Relaxed surfaces of ZnFe9 (R-3m)

Miller indices refer to the conventional cell with roughly a = 4.1 Å, c = 24.9 Å. A slab's termination, or an adsorbate's site, needn't be the most stable one. Unless it was free, the lattice is the bulk crystal's, which may come from another functional.

A (0001) slab (36 Fe and 4 Zn atoms, net moment 95.8 μB), relaxed in r2SCAN:
40
Lattice="4.0629 0 0 0 7.0372 0 0 0 30.726" pbc="T T F"
Zn 0 7.021 7.2
Fe 2.031 5.69 7.905
Fe 0 2.45 8.019
Fe 2.031 1.085 8.693
Fe 0 4.765 8.828
Fe 2.031 3.489 9.404
Fe 0 0.036 9.61
Fe 0 2.365 10.377
Fe 2.031 5.85 10.388
Fe 2.031 1.178 11.215
Fe 0 4.694 11.244
Fe 2.031 3.52 12.01
Fe 0 0 12.052
Fe 0 2.349 12.842
Fe 2.031 5.863 12.872
Fe 2.031 1.177 13.711
Fe 0 4.689 13.726
Fe 2.031 3.518 14.466
Fe 0 7.036 14.484
Zn 0 2.35 15.35
Zn 2.031 5.86 15.376
Fe 2.031 1.174 16.242
Fe 0 4.692 16.26
Fe 2.031 3.522 17
Fe 0 7.033 17.015
Fe 0 2.347 17.854
Fe 2.031 5.861 17.884
Fe 2.031 1.173 18.674
Fe 0 4.69 18.716
Fe 2.031 3.516 19.482
Fe 0 7.032 19.511
Fe 0 2.36 20.338
Fe 2.031 5.845 20.349
Fe 2.031 1.137 21.116
Fe 0 4.721 21.322
Fe 2.031 3.445 21.898
Fe 0 0.088 22.033
Fe 2.031 5.76 22.707
Fe 0 2.52 22.821
Zn 2.031 1.189 23.526

A (0001) slab (18 Fe and 2 Zn atoms, net moment 48.1 μB), relaxed in r2SCAN with the first 8 atoms held:
20
Lattice="4.0629 0 0 -2.0315 3.5186 0 0 0 29.8408" pbc="T T F"
Fe 0 0 12.041
Fe 0 2.346 12.861
Fe 2.031 1.173 13.714
Fe 0 0 14.478
Zn 0 2.346 15.363
Fe 2.031 1.173 16.248
Fe 0 0 17.012
Fe 0 2.346 17.865
Zn 0 0 7.143
Fe 0 2.346 8.001
Fe 2.031 1.173 8.7
Fe 0 0 9.565
Fe 0 2.346 10.396
Fe 2.031 1.173 11.221
Fe 2.031 1.173 18.703
Fe 0 0 19.49
Fe 0 2.346 20.34
Fe 2.031 1.173 21.279
Fe 0 0 21.912
Fe 0 2.346 22.687

A (11-20) slab (54 Fe and 6 Zn atoms, net moment 145 μB), relaxed in r2SCAN:
60
Lattice="7.0372 0 0 2.3457 8.293 0 0 0 24.2973" pbc="T T F"
Zn 0 0 7.006
Fe 2.398 0.868 7.07
Fe 4.713 1.665 7.089
Fe 7.083 2.513 7.127
Fe 2.353 3.335 7.092
Fe 4.691 4.146 7.129
Fe 7.029 4.958 7.092
Fe 2.3 5.78 7.127
Fe 4.67 6.628 7.089
Fe 6.985 7.425 7.07
Fe 5.864 0.886 9.069
Fe 1.192 1.637 9.086
Fe 3.526 2.498 9.096
Fe 5.873 3.321 9.106
Fe 1.173 4.146 9.115
Fe 3.51 4.972 9.106
Fe 5.857 5.795 9.096
Fe 8.191 6.656 9.086
Fe 3.519 7.407 9.069
Zn 3.519 0 9.16
Zn 0 0 11.105
Fe 4.693 1.646 11.127
Fe 7.041 2.499 11.139
Fe 2.348 3.319 11.136
Fe 4.691 4.146 11.137
Fe 7.035 4.974 11.136
Fe 2.342 5.794 11.139
Fe 4.69 6.647 11.127
Fe 2.342 0.885 11.156
Fe 7.041 7.408 11.156
Fe 5.861 0.885 13.142
Fe 3.522 7.408 13.142
Zn 3.519 0 13.192
Fe 1.174 1.646 13.171
Fe 3.522 2.499 13.159
Fe 5.866 3.319 13.161
Fe 1.173 4.146 13.16
Fe 3.517 4.974 13.161
Fe 5.861 5.794 13.159
Fe 8.209 6.647 13.171
Zn 0 0 15.138
Fe 2.346 0.886 15.228
Fe 4.711 1.637 15.212
Fe 7.045 2.498 15.201
Fe 2.354 3.321 15.191
Fe 4.691 4.146 15.183
Fe 7.029 4.972 15.191
Fe 2.338 5.795 15.201
Fe 4.672 6.656 15.212
Fe 7.037 7.407 15.228
Fe 5.916 0.868 17.227
Fe 1.194 1.665 17.208
Fe 3.564 2.513 17.171
Fe 5.872 3.335 17.205
Fe 1.173 4.146 17.168
Fe 3.511 4.958 17.205
Fe 5.819 5.78 17.171
Fe 8.189 6.628 17.208
Fe 3.467 7.425 17.227
Zn 3.519 0 17.291

A (1 0 -1 10) slab (54 Fe and 6 Zn atoms, net moment 144.9 μB), relaxed in r2SCAN:
60
Lattice="4.0629 0 0 0 14.3644 0 0 0 24.3882" pbc="T T F"
Zn 2.031 8.594 7.042
Fe 2.031 0.031 7.144
Fe 2.031 5.717 7.148
Fe 0 10.057 7.132
Fe 0 12.94 7.121
Fe 0 1.436 7.16
Fe 2.031 2.875 7.164
Fe 0 4.342 7.159
Fe 0 7.107 7.187
Fe 2.031 11.479 7.151
Fe 2.031 1.452 9.141
Fe 0 2.883 9.148
Fe 0 8.616 9.116
Fe 2.031 12.948 9.071
Fe 2.031 4.307 9.165
Fe 0 5.742 9.165
Fe 2.031 7.172 9.153
Fe 2.031 10.034 9.15
Zn 0 11.505 9.194
Fe 0 14.354 9.155
Fe 0 1.471 11.15
Fe 2.031 2.872 11.197
Fe 0 4.322 11.177
Fe 2.031 5.759 11.182
Fe 0 7.187 11.191
Fe 2.031 8.613 11.164
Fe 0 10.036 11.197
Fe 2.031 11.491 11.16
Fe 0 12.903 11.237
Zn 2.031 14.355 11.16
Fe 0 0 13.191
Fe 2.031 1.401 13.238
Zn 0 2.881 13.228
Fe 2.031 4.334 13.152
Fe 0 5.746 13.228
Fe 2.031 7.2 13.191
Fe 0 8.624 13.224
Fe 2.031 10.05 13.197
Fe 0 11.477 13.206
Fe 2.031 12.915 13.211
Fe 0 1.42 15.248
Fe 2.031 2.882 15.233
Zn 2.031 5.732 15.194
Fe 0 7.202 15.238
Fe 0 10.064 15.235
Fe 2.031 11.494 15.224
Fe 0 12.929 15.223
Fe 2.031 14.354 15.24
Fe 0 4.288 15.317
Fe 2.031 8.621 15.272
Fe 2.031 1.436 17.228
Fe 0 2.841 17.244
Fe 0 5.758 17.237
Fe 2.031 10.13 17.201
Fe 0 11.519 17.24
Fe 2.031 12.895 17.229
Fe 0 14.361 17.224
Fe 2.031 4.296 17.268
Fe 2.031 7.179 17.257
Zn 0 8.642 17.346

A (01-15) slab (36 Fe and 4 Zn atoms, net moment 98.3 μB), relaxed in r2SCAN with the first 20 atoms held:
40
Lattice="4.0629 0 0 2.0315 10.157 0 0 0 24.2329" pbc="T T F"
Fe 2.031 4.017 9.943
Fe 2.031 0 9.975
Fe 4.063 2.019 9.967
Fe 4.063 6.139 10.007
Fe 2.031 8.137 9.984
Fe 2.031 2.039 11.417
Zn 4.063 4.062 11.412
Fe 2.031 6.086 11.406
Fe 4.063 8.129 11.414
Fe 2.031 10.153 11.409
Fe 4.063 1.985 12.816
Fe 2.031 8.125 12.848
Fe 4.063 10.145 12.84
Fe 2.031 4.108 12.88
Fe 4.063 6.106 12.856
Fe 4.063 0.007 14.29
Zn 2.031 2.031 14.284
Fe 4.063 4.054 14.279
Fe 2.031 6.097 14.287
Fe 4.063 8.121 14.282
Fe 2.031 3.945 7.126
Fe 4.063 6.113 7.066
Fe 2.031 8.241 7.113
Fe 4.063 2.022 7.175
Fe 4.063 10.128 7.16
Fe 2.031 2.025 8.518
Fe 4.063 4.119 8.491
Zn 2.031 6.092 8.527
Fe 4.063 8.077 8.489
Fe 2.031 10.145 8.518
Fe 4.063 6.107 15.731
Fe 2.031 8.128 15.736
Fe 4.063 10.123 15.728
Fe 4.063 2.041 15.786
Fe 2.031 4.068 15.752
Fe 2.031 1.982 17.102
Fe 4.063 4.066 17.07
Fe 2.031 6.112 17.065
Fe 4.063 8.134 17.093
Zn 2.031 10.151 17.201

A (01-18) slab (45 Fe and 5 Zn atoms, net moment 121.3 μB), relaxed in r2SCAN:
50
Lattice="4.0629 0 0 0 12.5225 0 0 0 25.3317" pbc="T T F"
Fe 0 3.359 7.175
Fe 0 9.793 7.195
Fe 2.031 5.25 7.622
Fe 2.031 11.575 7.613
Zn 0 7.255 7.92
Fe 0 1.013 8.027
Fe 2.031 2.888 8.432
Fe 2.031 9.211 8.438
Fe 0 4.953 8.898
Fe 0 11.253 8.963
Fe 2.031 0.638 9.422
Fe 2.031 6.935 9.415
Fe 0 8.898 9.84
Fe 0 2.64 9.878
Zn 2.031 4.595 10.336
Fe 2.031 10.865 10.351
Fe 0 0.317 10.817
Fe 0 6.593 10.803
Fe 2.031 2.269 11.238
Fe 2.031 8.555 11.252
Fe 0 10.531 11.735
Fe 0 4.322 11.771
Fe 2.031 0.004 12.217
Fe 2.031 6.271 12.211
Zn 0 1.977 12.666
Fe 0 8.238 12.666
Fe 2.031 3.949 13.114
Fe 2.031 10.205 13.121
Fe 0 5.945 13.597
Fe 0 12.154 13.561
Fe 2.031 1.685 14.094
Fe 2.031 7.921 14.08
Fe 0 3.637 14.515
Fe 0 9.883 14.529
Fe 2.031 5.611 14.981
Zn 2.031 11.881 14.996
Fe 0 1.313 15.453
Fe 0 7.578 15.492
Fe 2.031 3.316 15.91
Fe 2.031 9.541 15.917
Fe 0 5.223 16.369
Fe 0 11.523 16.434
Fe 2.031 1.066 16.899
Fe 2.031 7.265 16.894
Fe 0 2.941 17.305
Zn 0 9.221 17.412
Fe 2.031 4.901 17.719
Fe 2.031 11.226 17.71
Fe 0 6.683 18.137
Fe 0 0.594 18.157

A (0001) slab (36 Fe and 4 Zn atoms, net moment 88.9 μB), relaxed in RPBE:
40
Lattice="4.0925 0 0 0 7.0884 0 0 0 30.8942" pbc="T T F"
Zn 0 7.064 7.137
Fe 0 2.46 8.037
Fe 2.046 5.772 8
Fe 2.046 1.116 8.718
Fe 0 4.781 8.847
Fe 2.046 3.518 9.474
Fe 0 0.032 9.614
Fe 0 2.378 10.416
Fe 2.046 5.896 10.434
Fe 2.046 1.188 11.259
Fe 0 4.723 11.292
Fe 0 0.004 12.101
Fe 2.046 3.541 12.077
Fe 0 2.364 12.906
Fe 2.046 5.906 12.918
Fe 2.046 1.183 13.788
Fe 0 4.726 13.797
Fe 0 0.002 14.537
Fe 2.046 3.542 14.523
Zn 0 2.367 15.444
Zn 2.046 5.903 15.45
Fe 2.046 1.179 16.357
Fe 0 4.727 16.372
Fe 2.046 3.544 17.097
Fe 0 7.087 17.106
Fe 0 2.363 17.977
Fe 2.046 5.906 17.988
Fe 2.046 1.178 18.793
Fe 0 4.729 18.817
Fe 2.046 3.547 19.602
Fe 0 7.082 19.635
Fe 0 2.374 20.46
Fe 2.046 5.892 20.478
Fe 2.046 1.15 21.28
Fe 0 4.752 21.421
Fe 2.046 3.489 22.047
Fe 0 0.066 22.176
Fe 0 2.498 22.895
Fe 2.046 5.81 22.857
Zn 2.046 1.205 23.757

A (0001) slab with H added as an adsorbate (72 Fe, 1 H and 8 Zn atoms, net moment 177.4 μB), relaxed in RPBE with the first 42 atoms held:
81
Lattice="4.0925 7.0884 0 -4.0925 7.0884 0 0 0 30.8942" pbc="T T F"
Zn 0 7.064 5.887
Zn 0 14.153 5.887
Fe -2.046 5.772 6.75
Fe 2.046 5.772 6.75
Fe 0 2.46 6.787
Fe 0 9.548 6.787
Fe -2.046 8.204 7.468
Fe 2.046 8.204 7.468
Fe 0 4.781 7.597
Fe 0 11.869 7.597
Fe -2.046 10.606 8.224
Fe 2.046 10.606 8.224
Fe 0 0.032 8.364
Fe 0 7.12 8.364
Fe 0 2.378 9.166
Fe -2.046 5.896 9.184
Fe 2.046 5.896 9.184
Fe 0 9.466 9.166
Fe 0 4.723 10.042
Fe -2.046 8.276 10.009
Fe 2.046 8.276 10.009
Fe 0 11.811 10.042
Fe -2.046 10.629 10.827
Fe 2.046 10.629 10.827
Fe 0 0.004 10.851
Fe 0 7.092 10.851
Fe 0 2.364 11.656
Fe -2.046 5.906 11.668
Fe 2.046 5.906 11.668
Fe 0 9.452 11.656
Fe 0 4.726 12.547
Fe -2.046 8.271 12.538
Fe 2.046 8.271 12.538
Fe 0 11.814 12.547
Fe 0 0.002 13.287
Fe 0 7.091 13.287
Fe -2.046 10.631 13.273
Fe 2.046 10.631 13.273
Zn 0 2.367 14.194
Zn -2.046 5.903 14.2
Zn 2.046 5.903 14.2
Zn 0 9.455 14.194
Fe 0 4.728 15.125
Fe -2.046 8.268 15.106
Fe 2.046 8.268 15.106
Fe 0 11.816 15.12
Fe -2.046 3.544 15.847
Fe 2.046 3.544 15.847
Fe 0 0 15.854
Fe 0.001 7.089 15.855
Fe 0 2.366 16.727
Fe -2.045 5.905 16.736
Fe 2.045 5.905 16.737
Fe -0.001 9.452 16.728
Fe -2.044 8.267 17.541
Fe 2.047 8.267 17.542
Fe 0.001 4.731 17.577
Fe 0.001 11.819 17.565
Fe 2.048 3.547 18.353
Fe 0.002 7.086 18.387
Fe 2.044 10.635 18.358
Fe 0 14.174 18.382
Fe 0.002 2.372 19.205
Fe -2.048 5.898 19.218
Fe 2.045 5.892 19.228
Fe 0.005 9.466 19.211
Fe -2.037 8.242 20.031
Fe 2.047 8.243 20.032
Fe 0.007 4.764 20.178
Fe 0 11.841 20.165
Fe -2.043 10.578 20.799
Fe 2.045 10.587 20.818
Fe 0.012 0.073 20.924
Fe 0.012 7.161 20.929
Fe -0.001 2.478 21.636
Fe -2.058 5.831 21.599
Fe 2.09 5.817 21.606
Fe -0.002 9.589 21.64
H -0.824 4.227 21.784
Zn -2.057 8.297 22.503
Zn 2.048 8.284 22.506

A (0001) slab with H added as an adsorbate (72 Fe, 1 H and 8 Zn atoms, net moment 177.3 μB), relaxed in RPBE with the first 42 atoms held:
81
Lattice="4.0925 7.0884 0 -4.0925 7.0884 0 0 0 30.8942" pbc="T T F"
Zn 0 7.064 5.887
Zn 0 14.153 5.887
Fe -2.046 5.772 6.75
Fe 2.046 5.772 6.75
Fe 0 2.46 6.787
Fe 0 9.548 6.787
Fe -2.046 8.204 7.468
Fe 2.046 8.204 7.468
Fe 0 4.781 7.597
Fe 0 11.869 7.597
Fe -2.046 10.606 8.224
Fe 2.046 10.606 8.224
Fe 0 0.032 8.364
Fe 0 7.12 8.364
Fe 0 2.378 9.166
Fe -2.046 5.896 9.184
Fe 2.046 5.896 9.184
Fe 0 9.466 9.166
Fe 0 4.723 10.042
Fe -2.046 8.276 10.009
Fe 2.046 8.276 10.009
Fe 0 11.811 10.042
Fe -2.046 10.629 10.827
Fe 2.046 10.629 10.827
Fe 0 0.004 10.851
Fe 0 7.092 10.851
Fe 0 2.364 11.656
Fe -2.046 5.906 11.668
Fe 2.046 5.906 11.668
Fe 0 9.452 11.656
Fe 0 4.726 12.547
Fe -2.046 8.271 12.538
Fe 2.046 8.271 12.538
Fe 0 11.814 12.547
Fe 0 0.002 13.287
Fe 0 7.091 13.287
Fe -2.046 10.631 13.273
Fe 2.046 10.631 13.273
Zn 0 2.367 14.194
Zn -2.046 5.903 14.2
Zn 2.046 5.903 14.2
Zn 0 9.455 14.194
Fe 0 4.728 15.121
Fe -2.046 8.268 15.106
Fe 2.046 8.268 15.106
Fe 0 11.817 15.126
Fe -2.046 3.543 15.847
Fe 2.046 3.543 15.847
Fe 0 0 15.856
Fe 0 7.088 15.855
Fe 0 2.364 16.728
Fe -2.047 5.904 16.737
Fe 2.047 5.904 16.737
Fe 0 9.453 16.726
Fe -2.046 8.264 17.542
Fe 2.046 8.264 17.542
Fe 0 4.726 17.567
Fe 0 11.816 17.579
Fe -2.045 3.544 18.353
Fe 2.045 3.544 18.353
Fe 0 7.082 18.383
Fe 0 14.173 18.39
Fe 0 2.37 19.212
Fe -2.042 5.892 19.222
Fe 2.042 5.892 19.222
Fe 0 9.465 19.206
Fe -2.045 8.241 20.03
Fe 2.045 8.241 20.03
Fe 0 4.748 20.178
Fe 0 11.832 20.181
Fe -2.046 10.568 20.801
Fe 2.046 10.568 20.801
Fe 0 0.068 20.943
Fe 0 7.136 20.922
Fe 0 2.487 21.636
Fe -2.037 5.811 21.604
Fe 2.037 5.811 21.604
Fe 0 9.539 21.627
H 0 12.718 21.764
Zn -2.045 8.286 22.509
Zn 2.045 8.286 22.509

A (0001) slab with N added as an adsorbate (72 Fe, 1 N and 8 Zn atoms, net moment 175.8 μB), relaxed in RPBE with the first 42 atoms held:
81
Lattice="4.0925 7.0884 0 -4.0925 7.0884 0 0 0 30.8942" pbc="T T F"
Zn 0 7.064 5.887
Zn 0 14.153 5.887
Fe -2.046 5.772 6.75
Fe 2.046 5.772 6.75
Fe 0 2.46 6.787
Fe 0 9.548 6.787
Fe -2.046 8.204 7.468
Fe 2.046 8.204 7.468
Fe 0 4.781 7.597
Fe 0 11.869 7.597
Fe -2.046 10.606 8.224
Fe 2.046 10.606 8.224
Fe 0 0.032 8.364
Fe 0 7.12 8.364
Fe 0 2.378 9.166
Fe -2.046 5.896 9.184
Fe 2.046 5.896 9.184
Fe 0 9.466 9.166
Fe 0 4.723 10.042
Fe -2.046 8.276 10.009
Fe 2.046 8.276 10.009
Fe 0 11.811 10.042
Fe -2.046 10.629 10.827
Fe 2.046 10.629 10.827
Fe 0 0.004 10.851
Fe 0 7.092 10.851
Fe 0 2.364 11.656
Fe -2.046 5.906 11.668
Fe 2.046 5.906 11.668
Fe 0 9.452 11.656
Fe 0 4.726 12.547
Fe -2.046 8.271 12.538
Fe 2.046 8.271 12.538
Fe 0 11.814 12.547
Fe 0 0.002 13.287
Fe 0 7.091 13.287
Fe -2.046 10.631 13.273
Fe 2.046 10.631 13.273
Zn 0 2.367 14.194
Zn -2.046 5.903 14.2
Zn 2.046 5.903 14.2
Zn 0 9.455 14.194
Fe 0 4.727 15.13
Fe -2.045 8.268 15.105
Fe 2.047 8.268 15.105
Fe 0.001 11.816 15.121
Fe -2.044 3.542 15.848
Fe 2.046 3.542 15.847
Fe 0.001 0.002 15.856
Fe 0 7.089 15.856
Fe 0.003 2.367 16.735
Fe -2.041 5.902 16.736
Fe 2.044 5.904 16.739
Fe 0.003 9.453 16.727
Fe -2.048 8.266 17.542
Fe 2.051 8.268 17.542
Fe -0.001 4.728 17.585
Fe 0.003 11.821 17.562
Fe 2.046 3.546 18.356
Fe -4.086 7.088 18.39
Fe 0.003 7.08 18.383
Fe 2.041 10.634 18.36
Fe -0.002 2.381 19.237
Fe -2.041 5.899 19.234
Fe 2.052 5.894 19.223
Fe -0.012 9.452 19.196
Fe -2.04 8.241 20.031
Fe 2.06 8.228 20.021
Fe 0.013 4.759 20.217
Fe -0.011 11.859 20.151
Fe 1.916 10.532 20.773
Fe -2.044 10.559 20.8
Fe 0.012 7.165 20.914
Fe 0.03 0.079 20.956
Fe -1.984 5.805 21.636
Fe 2.13 5.806 21.587
Fe -0.04 9.539 21.633
Fe -0.068 2.564 21.706
N -0.93 4.245 21.789
Zn 2.01 8.215 22.493
Zn -2.127 8.294 22.504

A (0001) slab (72 Fe and 8 Zn atoms, net moment 177.8 μB), relaxed in RPBE with the first 42 atoms held:
80
Lattice="4.0925 7.0884 0 -4.0925 7.0884 0 0 0 30.8942" pbc="T T F"
Zn 0 7.064 5.887
Zn 0 14.153 5.887
Fe -2.046 5.772 6.75
Fe 2.046 5.772 6.75
Fe 0 2.46 6.787
Fe 0 9.548 6.787
Fe -2.046 8.204 7.468
Fe 2.046 8.204 7.468
Fe 0 4.781 7.597
Fe 0 11.869 7.597
Fe -2.046 10.606 8.224
Fe 2.046 10.606 8.224
Fe 0 0.032 8.364
Fe 0 7.12 8.364
Fe 0 2.378 9.166
Fe -2.046 5.896 9.184
Fe 2.046 5.896 9.184
Fe 0 9.466 9.166
Fe 0 4.723 10.042
Fe -2.046 8.276 10.009
Fe 2.046 8.276 10.009
Fe 0 11.811 10.042
Fe -2.046 10.629 10.827
Fe 2.046 10.629 10.827
Fe 0 0.004 10.851
Fe 0 7.092 10.851
Fe 0 2.364 11.656
Fe -2.046 5.906 11.668
Fe 2.046 5.906 11.668
Fe 0 9.452 11.656
Fe 0 4.726 12.547
Fe -2.046 8.271 12.538
Fe 2.046 8.271 12.538
Fe 0 11.814 12.547
Fe 0 0.002 13.287
Fe 0 7.091 13.287
Fe -2.046 10.631 13.273
Fe 2.046 10.631 13.273
Zn 0 2.367 14.194
Zn -2.046 5.903 14.2
Zn 2.046 5.903 14.2
Zn 0 9.455 14.194
Fe 0 4.728 15.122
Fe -2.046 8.268 15.107
Fe 2.047 8.268 15.107
Fe 0 11.816 15.122
Fe -2.046 3.545 15.847
Fe 2.047 3.545 15.847
Fe 0.001 0 15.856
Fe 0.001 7.089 15.856
Fe 0.001 2.365 16.728
Fe -2.045 5.906 16.739
Fe 2.047 5.906 16.739
Fe 0.001 9.453 16.728
Fe -2.045 8.267 17.544
Fe 2.047 8.268 17.544
Fe 0.001 4.73 17.569
Fe 0.001 11.819 17.569
Fe -2.045 3.549 18.352
Fe 2.048 3.549 18.353
Fe 0.001 7.085 18.386
Fe 0.001 14.173 18.386
Fe 0.002 2.376 19.212
Fe -2.045 5.894 19.23
Fe 2.047 5.894 19.23
Fe 0.002 9.464 19.212
Fe -2.045 8.24 20.032
Fe 2.048 8.241 20.032
Fe 0.002 4.755 20.173
Fe 0.002 11.843 20.173
Fe -2.044 10.58 20.8
Fe 2.049 10.579 20.799
Fe 0.001 0.068 20.927
Fe 0.001 7.157 20.927
Fe 0.004 2.502 21.648
Fe -2.045 5.814 21.61
Fe 2.048 5.814 21.61
Fe 0.005 9.591 21.648
Zn -2.04 8.299 22.508
Zn 2.051 8.298 22.51
